Relaxed point defects in Ti3NbC2 (R-3m)

Each is one defect in a periodic cell, named by the atoms that it adds and removes. Nearby atoms may have rearranged, and its site needn't be the most stable one. Unless it was free, the lattice is the bulk crystal's, which may come from another functional.

One interstitial H atom (C16HNb8Ti24), relaxed in r2SCAN with the lattice free:
49
Lattice="6.2014 3.5804 -4.8472 6.2014 -3.5804 4.8471 12.4029 -7.1608 -4.8472" pbc="T T T"
H 15.508 -5.373 -7.25
Ti 13.943 -6.276 -5.958
Ti 17.073 -6.276 -5.958
Ti 20.151 -6.272 -5.965
Nb 12.405 -3.581 -6.002
Ti 15.508 -3.566 -5.958
Ti 10.846 -0.903 -5.967
Nb 9.306 1.785 -6.002
C 12.407 -7.163 -4.826
C 15.508 -7.164 -4.825
C 18.608 -7.163 -4.826
C 21.709 -7.162 -4.827
C 10.856 -4.477 -4.826
C 13.956 -4.477 -4.825
C 17.059 -4.477 -4.825
C 9.306 -1.792 -4.826
C 12.406 -1.792 -4.826
C 7.757 0.892 -4.826
C 10.856 0.892 -4.826
Ti 12.406 -5.381 -3.687
Ti 18.609 -5.381 -3.687
Ti 10.846 -2.682 -3.685
Ti 13.964 -2.683 -3.687
Ti 9.306 -0.014 -3.685
Nb 12.405 -0.004 -3.65
Nb 15.508 -5.373 -3.646
Nb 12.409 -7.162 -1.155
Nb 9.306 -1.792 -1.159
Ti 17.066 -9.852 -1.118
Ti 15.508 -7.151 -1.12
Ti 7.763 -4.482 -1.118
Ti 10.85 -4.482 -1.118
Ti 13.968 -4.484 -1.12
Ti 6.205 -1.784 -1.118
Ti 12.408 -1.784 -1.118
C 13.958 -8.057 0.021
C 9.306 -5.373 0.021
C 12.408 -5.373 0.021
C 7.755 -2.688 0.02
C 10.858 -2.688 0.02
Nb 15.508 -8.951 1.197
Ti 10.85 -6.263 1.16
Ti 13.968 -6.262 1.162
Ti 9.306 -3.599 1.153
Nb 12.409 -3.584 1.197
Ti 1.547 -0.894 1.16
Ti 4.663 -0.894 1.16
Ti 7.741 -0.889 1.153
Ti 10.871 -0.889 1.153

One interstitial B atom (BC24Nb12Ti36), relaxed in r2SCAN with the lattice free:
73
Lattice="-3.0555 -1.8038 9.7614 -9.2954 -5.3509 -0.0302 0.016 -10.7294 0.0224" pbc="T T T"
C -7.732 -8.057 0.041
C -4.616 -8.06 0.014
C -9.299 -5.357 0.015
C -6.184 -5.368 0.053
Ti -9.286 -14.285 1.137
Ti -7.721 -11.606 1.123
Ti -4.634 -11.62 1.118
Nb -9.32 -8.958 1.143
Ti -1.546 -6.252 1.116
Ti -3.096 -3.593 1.112
Ti -1.564 -0.909 1.121
Nb -6.179 -14.275 1.195
Ti -6.164 -8.978 1.153
Nb -3.065 -8.949 1.184
Ti -7.763 -6.259 1.181
Ti -4.601 -6.262 1.153
Ti -1.502 -2.682 3.645
Nb -9.224 -16.063 3.675
Ti -7.704 -13.418 3.733
Ti -4.649 -13.408 3.696
Ti -9.258 -10.736 3.682
Nb -6.184 -10.72 3.665
Ti -3.085 -10.692 3.695
Ti -1.528 -8.063 3.725
Ti -7.702 -8.032 3.705
Ti -4.615 -8.05 3.73
Nb -3.071 -5.395 3.654
Ti -6.169 -5.347 3.714
C -4.633 -11.61 4.835
C -1.518 -11.613 4.808
C -9.262 -8.934 4.781
C -3.082 -3.573 4.773
C -9.265 -14.294 4.874
C -6.157 -14.295 4.884
C -7.724 -11.617 4.865
C -6.176 -8.934 4.873
C -3.073 -8.943 4.881
C -4.62 -6.253 4.868
C -1.521 -6.269 4.857
C -7.715 -6.245 4.861
Ti -10.829 -9.779 5.937
Ti -10.832 -15.197 5.978
Ti -7.7 -15.188 6.021
Nb -9.283 -12.502 6.032
Ti -6.157 -12.507 6.004
Ti -7.747 -9.816 5.983
Ti -4.619 -9.84 6.004
Ti -9.316 -7.158 5.952
Ti -3.068 -7.155 6.011
Nb -6.178 -7.137 6.041
Ti -4.616 -4.447 5.975
Nb -3.056 -1.8 5.982
B -10.808 -8.048 7.279
Nb -6.143 -3.607 8.546
Ti -9.237 -14.318 8.598
Ti -4.557 -11.658 8.627
Ti -10.768 -11.627 8.602
Ti -7.686 -11.634 8.606
Ti -6.148 -8.966 8.606
Nb -3.021 -8.972 8.578
Nb -9.265 -8.944 8.606
Ti -10.787 -6.316 8.621
Ti -7.705 -6.297 8.612
Ti -4.605 -6.286 8.589
Ti -3.005 -3.586 8.635
C -9.231 -12.531 9.729
C -6.129 -12.539 9.737
C -4.581 -9.857 9.745
C -6.148 -7.179 9.726
C -3.04 -7.179 9.736
C -7.701 -4.491 9.719
C -4.606 -4.499 9.726
C -10.784 -15.205 9.753

One interstitial S atom (C24Nb12STi36), relaxed in r2SCAN with the lattice free:
73
Lattice="-2.8948 -1.6713 9.7629 -9.2977 5.4114 -0.1213 -9.2602 -5.3464 -0.2426" pbc="T T T"
C -15.298 0.147 -0.3
C -7.556 -2.57 -0.178
Ti -16.869 -0.751 0.809
Ti -12.232 1.862 0.816
Nb -12.218 -3.452 0.887
Ti -9.12 -3.481 0.931
Ti -10.695 -0.775 0.912
Ti -4.538 -0.772 0.937
Ti -13.741 -0.75 0.868
Nb -15.313 1.935 0.863
Ti -10.679 4.61 0.929
Ti -7.554 -0.773 0.989
Nb -9.133 1.897 1.008
Ti -6.054 1.877 1.033
S -12.334 3.655 2.253
Nb -18.615 0.028 3.401
Ti -13.935 -2.673 3.473
Ti -10.889 -2.698 3.517
Ti -15.511 0.033 3.454
Nb -12.412 0.004 3.498
Ti -7.761 -2.697 3.575
Ti -9.316 0.021 3.594
Nb -6.237 0.001 3.619
Ti -13.988 2.7 3.577
Ti -7.816 2.671 3.638
Ti -10.832 2.67 3.69
Ti -3.138 0.037 3.812
C -17.074 -0.879 4.563
C -13.983 -0.891 4.637
C -15.564 1.79 4.625
C -12.436 -3.556 4.695
C -9.332 -3.595 4.684
C -10.883 -0.898 4.686
C -7.798 -0.912 4.758
C -12.441 1.782 4.754
C -9.332 1.76 4.816
C -6.254 1.776 4.808
C -4.712 -0.912 4.875
C -10.9 4.483 4.868
Ti -18.611 -1.797 5.728
Ti -17.098 0.904 5.728
Ti -14.001 -4.468 5.776
Ti -10.896 -4.467 5.849
Nb -15.559 -1.798 5.764
Ti -12.451 -1.802 5.824
Ti -14.04 0.884 5.811
Nb -9.371 -1.823 5.886
Ti -6.289 -1.849 5.933
Ti -10.905 0.861 5.897
Ti -7.82 0.871 5.945
Nb -12.501 3.558 5.974
Ti -15.074 -3.317 8.324
Ti -16.629 -0.653 8.298
Ti -19.724 -0.612 8.298
Nb -15.061 2.08 8.295
Nb -11.966 -3.321 8.383
Ti -8.914 -3.322 8.42
Ti -13.524 -0.651 8.372
Ti -10.444 -0.644 8.445
Ti -7.36 -0.634 8.493
Ti -11.976 2.075 8.457
Nb -8.893 2.05 8.504
Ti -4.225 -0.657 8.579
C -21.258 -1.498 9.401
C -16.662 1.156 9.401
C -16.642 -4.221 9.461
C -13.541 -4.229 9.51
C -15.089 -1.564 9.453
C -13.553 1.139 9.515
C -5.824 -1.555 9.636
C -12.011 -1.549 9.583
C -8.933 -1.533 9.574
C -10.467 1.139 9.632

One interstitial Cl atom (C24ClNb12Ti36), relaxed in r2SCAN with the lattice free:
73
Lattice="-2.8883 -1.6676 9.7439 -9.3016 5.411 -0.1271 -9.2664 -5.35 -0.2541" pbc="T T T"
C -13.762 -2.538 -0.31
C -15.314 0.156 -0.311
C -7.57 -2.557 -0.183
C -9.127 0.134 -0.183
Ti -16.884 -0.742 0.797
Ti -12.246 1.847 0.813
Ti -9.133 -3.467 0.924
Nb -12.233 -3.436 0.885
Ti -10.706 -0.767 0.906
Ti -13.756 -0.74 0.859
Ti -4.572 -0.745 0.94
Nb -6.036 -3.47 0.987
Ti -7.567 -0.759 0.986
Nb -9.14 1.907 1.012
Ti -6.065 1.895 1.033
Ti -1.369 -0.775 1.057
Cl -3.052 -1.747 2.373
Ti -15.539 0.034 3.44
Nb -9.334 -5.374 3.505
Ti -13.966 -2.666 3.458
Ti -10.916 -2.693 3.506
Nb -12.439 0.003 3.48
Ti -7.788 -2.691 3.567
Ti -9.34 0.022 3.586
Nb -6.266 0.01 3.607
Ti -7.839 2.676 3.633
Ti -4.736 -2.719 3.689
Ti -10.834 2.662 3.678
Ti -3.16 0.07 3.806
C -17.102 -0.877 4.548
C -14.014 -0.888 4.625
C -12.466 -3.552 4.684
C -9.358 -3.589 4.675
C -6.292 -3.618 4.742
C -10.91 -0.896 4.675
C -12.468 1.79 4.724
C -7.824 -0.909 4.752
C -9.357 1.764 4.811
C -6.279 1.783 4.802
C -4.732 -0.909 4.851
C -1.626 -0.924 4.962
Ti -18.648 -1.792 5.702
Nb -15.59 -1.798 5.749
Ti -14.035 -4.472 5.753
Ti -10.924 -4.47 5.829
Ti -7.828 -4.505 5.841
Ti -12.481 -1.798 5.809
Ti -14.065 0.889 5.795
Nb -9.4 -1.819 5.876
Ti -6.31 -1.842 5.922
Ti -10.938 0.865 5.88
Ti -7.846 0.874 5.936
Nb -3.225 -1.847 6.071
Ti -15.08 -3.302 8.3
Ti -16.636 -0.631 8.279
Ti -10.431 -6.007 8.394
Nb -11.97 -3.303 8.36
Ti -8.913 -3.309 8.406
Nb -5.768 -3.315 8.419
Ti -13.526 -0.629 8.355
Ti -10.448 -0.625 8.427
Ti -11.984 2.091 8.441
Ti -7.356 -0.616 8.483
Nb -8.894 2.069 8.487
Ti -4.229 -0.64 8.568
C -15.095 -1.549 9.425
C -11.967 -6.894 9.493
C -13.546 -4.213 9.484
C -7.367 -4.238 9.527
C -13.562 1.158 9.512
C -8.937 -1.514 9.552
C -5.826 -1.541 9.639
C -10.47 1.158 9.611

One interstitial O atom (C24Nb12OTi36), relaxed in r2SCAN with the lattice free:
73
Lattice="-2.8484 -1.6445 9.6498 -9.2763 5.4057 -0.1463 -9.233 -5.3307 -0.2925" pbc="T T T"
C -13.725 -2.528 -0.357
C -9.086 -5.231 -0.252
C -12.184 0.16 -0.286
C -9.108 0.137 -0.211
C -6.01 0.127 -0.14
Ti -16.851 -0.744 0.744
Nb -12.205 -3.426 0.847
Ti -13.739 -0.733 0.826
Ti -9.126 -3.463 0.89
Ti -10.684 -0.757 0.882
Ti -12.233 1.965 0.884
Nb -6.043 -3.474 0.978
Ti -7.561 -0.773 0.972
Ti -4.471 -0.818 1.031
Nb -9.126 1.902 0.993
Ti -6.054 1.885 1.028
Ti -1.46 -0.828 1.134
O -3.034 -1.737 2.34
Nb -9.257 -5.33 3.409
Ti -10.838 -2.665 3.415
Ti -13.893 -2.641 3.359
Nb -12.371 0.028 3.394
Ti -15.45 0.064 3.351
Ti -7.726 -2.654 3.497
Ti -4.607 -2.645 3.545
Ti -9.29 0.047 3.505
Nb -6.218 0.031 3.54
Ti -10.873 2.75 3.502
Ti -3.111 -0.032 3.649
Ti -7.783 2.705 3.561
C -12.392 -3.558 4.527
C -13.939 -0.863 4.543
C -17.019 -0.843 4.457
C -9.295 -3.559 4.603
C -6.215 -3.573 4.639
C -10.852 -0.87 4.598
C -12.404 1.824 4.603
C -7.774 -0.881 4.69
C -4.678 -0.895 4.749
C -9.334 1.806 4.673
C -6.236 1.796 4.744
C -1.603 -0.911 4.857
Ti -13.941 -4.453 5.623
Ti -18.588 -1.767 5.557
Ti -10.881 -4.455 5.704
Nb -15.517 -1.772 5.654
Ti -12.416 -1.793 5.703
Ti -13.988 0.93 5.687
Ti -7.763 -4.467 5.761
Nb -9.349 -1.793 5.8
Ti -6.245 -1.82 5.833
Ti -10.883 0.912 5.769
Ti -7.817 0.903 5.849
Nb -3.188 -1.825 5.995
Nb -11.908 -3.271 8.236
Ti -15.009 -3.25 8.188
Ti -16.544 -0.587 8.187
Ti -10.386 -5.981 8.276
Ti -8.837 -3.275 8.333
Nb -5.728 -3.292 8.335
Ti -13.484 -0.589 8.268
Ti -10.375 -0.614 8.334
Ti -11.947 2.108 8.35
Ti -7.309 -0.624 8.414
Nb -8.843 2.081 8.383
Ti -4.204 -0.641 8.496
C -13.486 -4.179 9.347
C -18.13 -1.484 9.287
C -10.406 -4.2 9.433
C -13.514 1.183 9.434
C -7.313 -4.207 9.472
C -10.418 1.169 9.493
C -5.788 -1.536 9.58

One interstitial He atom (C24HeNb12Ti36), relaxed in r2SCAN with the lattice free:
73
Lattice="-2.8235 -1.6302 9.6683 -9.2821 5.3708 -0.1705 -9.2719 -5.3531 -0.341" pbc="T T T"
C -15.715 -0.148 -0.431
C -11.082 -2.838 -0.322
C -7.982 -2.834 -0.26
C -12.634 -0.161 -0.348
C -9.53 -0.15 -0.265
C -6.453 -0.16 -0.177
C -7.996 2.522 -0.152
C -9.541 5.206 -0.181
C -4.891 2.523 -0.094
Ti -14.196 -1.063 0.747
Ti -17.306 -1.049 0.676
Nb -12.661 -3.762 0.781
Ti -9.558 -3.762 0.847
Ti -11.121 -1.052 0.84
Nb -15.755 1.618 0.776
Ti -12.664 1.585 0.811
Ti -8.015 -1.062 0.918
Ti -11.081 4.317 0.858
Ti -4.956 -1.059 0.981
Nb -9.585 1.617 0.952
Ti -6.468 1.596 1.01
He -11.815 3.893 2.634
Nb -18.136 0.243 3.222
Ti -13.493 -2.455 3.332
Ti -15.068 0.238 3.326
Ti -11.955 -5.04 3.369
Ti -10.421 -2.444 3.425
Nb -11.955 0.245 3.378
Ti -13.591 2.867 3.434
Ti -7.325 -2.467 3.497
Ti -8.869 0.243 3.503
Nb -5.762 0.225 3.549
Ti -10.339 2.868 3.54
Ti -7.324 2.898 3.595
C -19.723 -0.673 4.343
C -15.083 -3.365 4.43
C -16.637 -0.684 4.432
C -11.984 -3.329 4.536
C -13.537 -0.674 4.491
C -15.106 1.993 4.511
C -8.908 -3.365 4.602
C -10.452 -0.679 4.601
C -11.998 2.01 4.589
C -7.349 -0.685 4.662
C -8.872 1.987 4.706
C -4.255 -0.695 4.76
Ti -18.201 -1.601 5.527
Ti -13.563 -4.26 5.629
Nb -15.112 -1.586 5.641
Ti -16.658 1.097 5.623
Ti -10.484 -4.261 5.698
Ti -12.032 -1.591 5.689
Ti -13.59 1.084 5.686
Nb -8.927 -1.593 5.811
Ti -10.468 1.085 5.799
Nb -12.035 3.766 5.814
Ti -5.853 -1.611 5.856
Ti -7.39 1.076 5.859
Ti -20.07 -0.873 8.048
Ti -16.956 -0.879 8.141
Nb -12.329 -3.558 8.202
Ti -15.41 -3.538 8.153
Ti -13.883 -0.884 8.205
Nb -15.427 1.807 8.171
Ti -9.236 -3.544 8.312
Ti -10.765 -0.875 8.323
Ti -12.312 1.819 8.303
Ti -7.704 -0.88 8.375
Nb -9.243 1.802 8.372
Ti -4.577 -0.871 8.473
C -17.003 0.898 9.315
C -13.904 0.898 9.382
C -6.171 -1.79 9.553

One interstitial N atom (C24NNb12Ti36), relaxed in r2SCAN with the lattice free:
73
Lattice="-3.0918 -1.7851 9.7207 -9.2824 5.3611 -0.0012 -9.2808 -5.3583 -0.0024" pbc="T T T"
C -9.294 -5.351 0.049
C -10.838 -2.666 0.003
C -7.739 -2.668 -0.002
C -15.475 0.016 -0.004
C -12.381 0.021 0.014
C -6.187 0.009 0.015
C -7.743 2.689 0.004
Ti -13.918 -0.865 1.141
Ti -10.846 -0.867 1.144
Ti -7.723 -0.879 1.142
Ti -6.189 1.783 1.145
Nb -12.386 -3.55 1.17
Ti -9.291 -3.569 1.153
Nb -6.196 -3.563 1.162
Ti -17.032 -0.878 1.152
Ti -4.582 -0.92 1.153
Ti -1.624 -0.923 1.165
Nb -9.282 1.79 1.171
Ti -12.383 1.876 1.151
N -3.107 -1.779 2.43
Nb -9.297 -5.353 3.696
Ti -13.931 -2.687 3.713
Ti -10.858 -2.689 3.716
Ti -7.744 -2.677 3.705
Ti -4.589 -2.634 3.695
Ti -3.112 -0.072 3.708
Ti -15.486 0.015 3.704
Nb -12.39 -0.004 3.687
Ti -9.307 0.021 3.714
Nb -6.213 0.014 3.688
Ti -10.914 2.724 3.707
Ti -7.772 2.683 3.717
C -12.395 -3.576 4.843
C -6.2 -3.565 4.809
C -9.309 1.795 4.844
C -10.849 -6.249 4.898
C -9.301 -3.57 4.86
C -17.038 -0.886 4.859
C -13.938 -0.888 4.854
C -10.847 -0.889 4.863
C -7.753 -0.885 4.855
C -4.664 -0.886 4.887
C -12.395 1.788 4.885
C -6.208 1.793 4.864
Ti -13.927 -4.446 6.006
Ti -10.865 -4.448 6.009
Ti -7.731 -4.449 5.988
Ti -18.58 -1.802 6.008
Nb -15.488 -1.773 6.033
Ti -12.393 -1.802 6.004
Nb -9.294 -1.784 6.035
Ti -6.212 -1.806 5.99
Ti -13.966 0.907 5.989
Ti -10.828 0.903 6.007
Ti -7.771 0.91 6.005
Nb -3.125 -1.789 6.108
Nb -12.381 -3.566 8.544
Nb -6.18 -3.553 8.473
Nb -9.293 1.803 8.545
Ti -10.855 -6.252 8.591
Ti -15.475 -3.538 8.574
Ti -9.289 -3.537 8.57
Ti -17.003 -0.892 8.569
Ti -13.941 -0.894 8.572
Ti -10.816 -0.891 8.575
Ti -7.759 -0.885 8.573
Ti -4.622 -0.888 8.591
Ti -12.375 1.825 8.59
C -17.021 -4.45 9.714
C -7.737 -4.452 9.68
C -12.379 -1.774 9.716
C -6.193 -1.769 9.695
C -13.924 0.905 9.693

One interstitial Al atom (AlC24Nb12Ti36), relaxed in r2SCAN with the lattice free:
73
Lattice="-3.4545 -2.8179 10.3134 -9.3078 5.3536 -0.256 -9.335 -5.3409 0.8925" pbc="T T T"
C -7.712 3.137 -0.025
C -3.08 0.44 0.108
C -9.283 0.465 0.287
C -12.377 0.466 0.442
C -15.48 0.453 0.503
C -10.803 -2.204 0.624
C -9.263 -4.868 0.87
Ti -6.122 2.34 1.135
Ti -4.788 -0.422 1.24
Ti -1.365 -0.35 1.205
Ti -12.339 2.376 1.348
Nb -9.229 2.386 1.279
Ti -7.705 -0.316 1.471
Ti -10.791 -0.297 1.607
Nb -6.144 -2.988 1.732
Ti -13.883 -0.313 1.711
Ti -9.207 -2.971 1.831
Ti -17.007 -0.291 1.818
Nb -12.33 -2.906 1.901
Al -3.159 0.517 2.682
Ti -8.027 1.512 3.936
Ti -11.124 1.501 4.048
Ti -3.413 -1.36 4.16
Nb -6.491 -1.185 4.161
Ti -14.241 1.494 4.16
Ti -9.562 -1.13 4.294
Nb -12.664 -1.159 4.391
Ti -7.988 -3.836 4.526
Ti -15.804 -1.166 4.493
Nb -18.897 -1.144 4.589
Ti -10.844 -3.641 4.731
Ti -14.373 -3.784 4.767
C -11.058 3.404 5.026
C -6.45 0.725 5.167
C -9.525 0.759 5.221
C -4.929 -1.955 5.437
C -15.734 0.733 5.429
C -12.645 0.732 5.36
C -7.964 -1.918 5.482
C -14.192 -1.91 5.696
C -11.083 -1.843 5.675
C -12.627 -4.61 5.762
C -17.324 -1.924 5.805
C -9.479 -4.619 5.902
Ti -7.965 -0.007 6.435
Nb -12.594 2.622 6.378
Ti -14.183 -0.022 6.644
Ti -11.017 0.028 6.57
Ti -6.407 -2.743 6.694
Ti -17.211 -0.018 6.776
Ti -12.615 -2.756 6.86
Nb -9.439 -2.651 6.874
Nb -15.728 -2.679 7.037
Ti -11.116 -5.362 7.071
Ti -18.826 -2.716 7.092
Ti -14.13 -5.347 7.208
Nb -9.666 1.078 8.938
Ti -4.977 -1.597 9.116
Ti -12.727 1.102 9.059
Ti -8.122 -1.602 9.184
Ti -11.232 -1.577 9.307
Nb -6.566 -4.269 9.382
Ti -14.339 -1.61 9.411
Ti -9.711 -4.278 9.484
Ti -17.401 -1.632 9.532
Nb -12.777 -4.264 9.583
Ti -15.862 -4.219 9.748
Ti -11.231 -6.957 9.864
C -14.27 0.295 10.331
C -9.692 -2.347 10.455
C -8.09 -5.098 10.676
C -11.184 -5.04 10.812
C -17.402 -5.027 11.017

One interstitial Co atom (C24CoNb12Ti36), relaxed in r2SCAN with the lattice free:
73
Lattice="-2.8937 -1.1499 9.7474 -9.2258 5.3275 0.1761 -9.2541 -5.4209 -0.5486" pbc="T T T"
C -13.298 -2.672 -0.435
C -10.216 -2.663 -0.365
C -7.145 -2.677 -0.279
C -17.911 -0.026 -0.342
C -14.85 -0.004 -0.265
C -11.732 0.009 -0.204
C -8.661 0.013 -0.158
C -5.579 0.049 -0.076
C -2.52 0.087 0.013
C -10.174 2.676 0.041
C -13.273 2.693 0.081
C -7.119 2.724 0.058
Nb -11.775 -3.636 0.743
Ti -8.711 -3.656 0.776
Ti -16.41 -0.984 0.789
Ti -13.298 -0.968 0.867
Ti -10.235 -0.954 0.91
Ti -7.145 -0.929 0.999
Ti -4.092 -0.896 1.091
Nb -14.854 1.685 1.084
Ti -11.748 1.685 1.118
Nb -8.652 1.717 1.171
Ti -5.609 1.753 1.195
Ti -10.19 4.436 1.313
Nb -9.718 -5.081 3.163
Ti -14.267 -2.411 3.33
Ti -11.244 -2.395 3.38
Ti -8.091 -2.404 3.494
Ti -5.074 -2.377 3.546
Ti -15.825 0.317 3.505
Nb -12.714 0.283 3.506
Ti -9.654 0.335 3.598
Nb -6.577 0.359 3.612
Ti -3.494 0.372 3.718
Ti -11.171 2.973 3.763
Ti -8.141 2.969 3.795
C -12.778 -3.357 4.464
C -9.731 -3.337 4.487
C -17.396 -0.754 4.495
C -14.307 -0.709 4.589
C -6.623 -3.352 4.703
C -11.201 -0.681 4.683
C -8.154 -0.652 4.71
C -5.031 -0.617 4.771
C -1.995 -0.639 4.85
C -12.725 2.02 4.817
C -9.675 2.012 4.891
C -6.589 2.052 4.949
Ti -8.394 -4.462 5.608
Ti -11.298 -4.34 5.606
Nb -15.882 -1.672 5.703
Ti -12.777 -1.661 5.762
Nb -9.697 -1.653 5.835
Ti -6.6 -1.459 5.849
Ti -14.201 0.97 5.869
Nb -3.533 -1.593 5.96
Ti -11.215 1.037 5.976
Ti -8.16 1.073 6.036
Ti -5.07 1.09 6.092
Ti -9.716 3.705 6.174
Co -6.826 -3.543 6.825
Ti -13.085 -5.545 8.091
Nb -17.709 -2.856 8.144
Ti -14.622 -2.823 8.237
Nb -11.535 -2.851 8.273
Ti -19.27 -0.207 8.329
Ti -8.471 -2.823 8.439
Ti -16.151 -0.186 8.449
Ti -13.074 -0.174 8.471
Ti -9.97 -0.16 8.508
Ti -6.933 -0.12 8.591
Nb -14.569 2.541 8.7
Ti -11.537 2.539 8.673
